Relaxed structures from a DFT study of a free-standing (111) film of 5 cation layers cut from monoclinic (P21/c) ZrO2; with 6 H2O taken up on each face per 49 Å² cell

They can include metastable forms, forms that only their symmetry keeps from distorting, and reference structures, such as a clean host or a free molecule. Many lattices were held, and may come from another functional. Learned potentials proposed many of the starting structures, and made any amorphous part.

A film (24 H, 52 O and 20 Zr atoms), relaxed in r2SCAN+rVV10:
96
Lattice="7.3283 0 0 -3.1496 6.743 0 0 0 34.2" pbc="T T F"
H 4.018 3.178 6.977
O 0.164 5.773 7.841
O 3.907 2.889 7.886
H -0.578 6.251 8.243
H 0.181 4.973 8.401
H 3.963 3.711 8.492
H 4.441 0.016 8.596
H 4.724 1.555 8.569
H 2.381 2.363 8.631
O 5.008 0.723 9.011
H 0.858 2.684 9
O 1.59 2.034 9.107
H -1.335 3.722 9.231
H 3.313 5.416 9.205
O 3.967 4.791 9.547
O -0.459 3.612 9.619
H -2.103 5.732 9.866
H -0.463 2.081 10.201
O -1.284 6.163 10.244
O 1.615 5.421 10.617
O -0.339 1.271 10.768
O 3.556 2.109 10.988
Zr 5.063 0.611 11.316
Zr 1.743 1.201 11.308
Zr 3.201 4.219 11.523
Zr -0.177 4.698 11.484
O 1.304 3.228 11.925
O 5.237 4.193 12.03
O 0.056 6.644 12.343
O 3.132 6.042 12.515
O 5.431 1.633 13.12
O 1.126 1.019 13.322
O 3.258 3.499 13.574
O -0.152 4.393 13.711
Zr 5.269 3.422 14.054
Zr 1.391 2.972 14.197
Zr 6.546 0.244 14.316
Zr -0.49 6.519 14.43
O -2.378 5.557 14.773
O 1.517 6.482 14.931
O -0.478 2.198 15.177
O 2.457 1.541 15.42
O 1.774 3.949 15.964
O 4.698 3.286 16.144
O -0.43 5.708 16.417
O 3.459 6.682 16.577
Zr -2.334 5.239 17.001
Zr 1.572 5.712 16.959
Zr 6.263 2.06 17.239
Zr 2.841 2.533 17.197
O 4.376 1.091 17.621
O 0.937 2.064 17.782
O 3.136 4.487 18.054
O -1.269 3.823 18.235
O -1.949 6.231 18.778
O 0.985 5.574 19.021
O 6.318 1.29 19.268
O 2.885 2.215 19.425
Zr 0.997 1.253 19.768
Zr 4.439 0.786 19.883
Zr -0.884 4.8 20.002
Zr 2.566 4.351 20.145
O 0.658 3.379 20.487
O 4.577 4.275 20.625
O 2.53 0.011 20.877
O 2.402 6.139 21.08
O 4.705 1.733 21.683
O 0.45 1.129 21.857
O 2.598 3.579 22.169
O -0.797 4.546 22.275
Zr 0.683 3.075 22.716
Zr 4.633 3.555 22.677
Zr 5.921 0.42 22.883
Zr -1.237 6.572 22.891
O 4.278 5.664 23.211
O 0.844 6.504 23.432
O 6.219 2.353 23.583
O 1.789 1.61 23.956
H 0.968 5.695 23.999
H 2.608 2.041 24.333
O 0.964 4.162 24.581
O 3.866 2.982 24.652
H 4.521 2.357 24.994
H 1.839 4.052 24.97
O -1.085 5.739 25.092
O 5.976 0.306 25.188
H -0.353 5.088 25.199
H 6.542 1.014 25.603
H -1.876 5.41 25.567
H 3.11 6.217 25.631
H 3.869 4.061 25.708
H 0.322 2.801 25.8
H 1.082 1.523 25.954
O 3.925 4.883 26.314
O 0.341 1.999 26.359
H 3.816 4.593 27.223

A film (24 H, 52 O and 20 Zr atoms), relaxed in r2SCAN+rVV10:
96
Lattice="7.3283 0 0 -3.1496 6.743 0 0 0 34.2" pbc="T T F"
H 4.044 3.189 6.982
O 0.196 5.774 7.848
O 3.939 2.897 7.89
H -0.539 6.238 8.278
H 0.232 4.966 8.395
H 3.995 3.718 8.497
H 4.474 0.019 8.597
H 4.756 1.559 8.572
H 2.415 2.368 8.637
O 5.039 0.727 9.014
H 0.891 2.688 9.008
O 1.625 2.039 9.114
H -1.301 3.722 9.234
H 3.346 5.422 9.213
O -0.43 3.605 9.629
O 3.999 4.796 9.555
H -2.07 5.734 9.871
H -0.429 2.07 10.204
O -1.247 6.165 10.242
O 1.646 5.421 10.62
O -0.303 1.259 10.769
O 3.591 2.11 10.991
Zr 5.095 0.612 11.32
Zr 1.777 1.201 11.312
Zr 3.232 4.219 11.527
Zr -0.144 4.7 11.487
O 1.333 3.227 11.928
O 5.265 4.207 12.037
O 0.087 6.647 12.347
O 3.147 6.035 12.53
O 5.475 1.642 13.116
O 1.154 1.018 13.325
O 3.289 3.481 13.574
O -0.12 4.398 13.713
Zr 5.297 3.425 14.059
Zr 1.417 2.974 14.201
Zr 6.575 0.251 14.322
Zr -0.465 6.518 14.433
O -2.355 5.558 14.777
O 1.539 6.509 14.939
O -0.451 2.209 15.183
O 2.46 1.534 15.438
O 1.822 3.966 15.952
O 4.724 3.289 16.147
O -0.4 5.682 16.412
O 3.489 6.695 16.576
Zr -2.311 5.247 17.006
Zr 1.597 5.725 16.961
Zr 6.286 2.068 17.243
Zr 2.865 2.545 17.196
O 4.393 1.097 17.623
O 0.953 2.111 17.794
O 3.158 4.507 18.053
O -1.284 3.818 18.265
O -1.89 6.264 18.759
O 1.002 5.585 19.021
O 6.347 1.242 19.252
O 2.912 2.239 19.421
Zr 1.016 1.275 19.772
Zr 4.454 0.803 19.883
Zr -0.871 4.829 20.008
Zr 2.576 4.366 20.133
O 0.659 3.393 20.478
O 4.575 4.357 20.635
O 2.544 0.053 20.889
O 2.352 6.129 21.124
O 4.813 1.793 21.64
O 0.438 1.146 21.855
O 2.619 3.516 22.12
O -0.786 4.576 22.271
Zr 0.693 3.111 22.702
Zr 4.626 3.581 22.677
Zr 5.938 0.433 22.884
Zr -1.244 6.608 22.904
O 4.268 5.673 23.204
O 0.829 6.651 23.451
O 6.209 2.394 23.63
O 1.678 1.628 23.99
H 0.986 5.829 23.998
H 2.47 2.044 24.413
O 1.065 4.272 24.456
O 3.803 3.032 24.641
H 1.9 4.055 24.885
H 4.363 2.337 25.008
O -1.038 5.711 25.032
H -0.297 5.068 25.128
O 6.029 0.21 25.2
H -0.85 2.742 25.243
H -1.814 5.391 25.544
H 6.27 1.013 25.719
H 3.973 4.079 25.728
H 3.284 6.189 25.661
O -0.826 2.643 26.234
H 0.101 2.797 26.44
O 4.099 4.869 26.361
H 4.338 4.51 27.218

A film (24 H, 52 O and 20 Zr atoms), relaxed in r2SCAN+rVV10:
96
Lattice="7.3283 0 0 -3.1496 6.743 0 0 0 34.2" pbc="T T F"
H 4.012 3.179 6.978
O 0.158 5.775 7.844
O 3.906 2.888 7.887
H -0.579 6.244 8.263
H 0.186 4.969 8.396
H 3.963 3.71 8.493
H 4.438 0.014 8.596
H 4.724 1.553 8.569
H 2.382 2.359 8.633
O 5.005 0.721 9.012
H 0.858 2.68 9.001
O 1.591 2.03 9.108
H -1.333 3.719 9.228
H 3.312 5.414 9.207
O 3.966 4.789 9.549
O -0.458 3.607 9.619
H -2.105 5.728 9.868
H -0.464 2.076 10.201
O -1.285 6.159 10.244
O 1.614 5.417 10.618
O -0.34 1.266 10.768
O 3.556 2.106 10.989
Zr 5.062 0.607 11.317
Zr 1.742 1.197 11.309
Zr 3.2 4.216 11.524
Zr -0.178 4.694 11.484
O 1.303 3.224 11.925
O 5.235 4.19 12.031
O 0.055 6.64 12.343
O 3.13 6.038 12.517
O 5.431 1.63 13.121
O 1.125 1.015 13.323
O 3.257 3.495 13.574
O -0.153 4.39 13.712
Zr 5.268 3.418 14.054
Zr 1.389 2.968 14.198
Zr 6.545 0.24 14.317
Zr -0.491 6.515 14.43
O -2.379 5.554 14.774
O 1.516 6.479 14.931
O -0.479 2.195 15.178
O 2.455 1.537 15.421
O 1.773 3.946 15.965
O 4.697 3.282 16.145
O -0.432 5.704 16.417
O 3.458 6.678 16.577
Zr -2.335 5.235 17.002
Zr 1.57 5.709 16.959
Zr 6.262 2.057 17.24
Zr 2.839 2.53 17.197
O 4.374 1.087 17.622
O 0.935 2.061 17.782
O 3.135 4.483 18.054
O -1.27 3.819 18.235
O -1.95 6.228 18.778
O 0.983 5.571 19.022
O 6.317 1.287 19.268
O 2.883 2.212 19.425
Zr 0.996 1.25 19.768
Zr 4.437 0.783 19.883
Zr -0.885 4.797 20.001
Zr 2.565 4.348 20.145
O 0.657 3.376 20.487
O 4.575 4.272 20.625
O 2.528 0.008 20.876
O 2.401 6.136 21.079
O 4.702 1.729 21.683
O 0.448 1.126 21.856
O 2.596 3.576 22.169
O -0.799 4.542 22.273
Zr 0.681 3.071 22.715
Zr 4.632 3.552 22.676
Zr 5.919 0.417 22.882
Zr -1.238 6.569 22.89
O 4.276 5.661 23.21
O 0.843 6.5 23.432
O 6.217 2.35 23.582
O 1.788 1.606 23.955
H 0.966 5.69 23.998
H 2.607 2.038 24.333
O 0.962 4.157 24.58
O 3.865 2.98 24.652
H 4.52 2.355 24.994
H 1.838 4.048 24.968
O -1.088 5.734 25.091
O 5.974 0.304 25.188
H -0.356 5.083 25.199
H 6.541 1.012 25.602
H -1.879 5.405 25.566
H 3.106 6.216 25.631
H 3.866 4.059 25.707
H 0.323 2.796 25.793
H 1.081 1.519 25.967
O 3.921 4.881 26.314
O 0.336 2 26.359
H 3.812 4.59 27.222
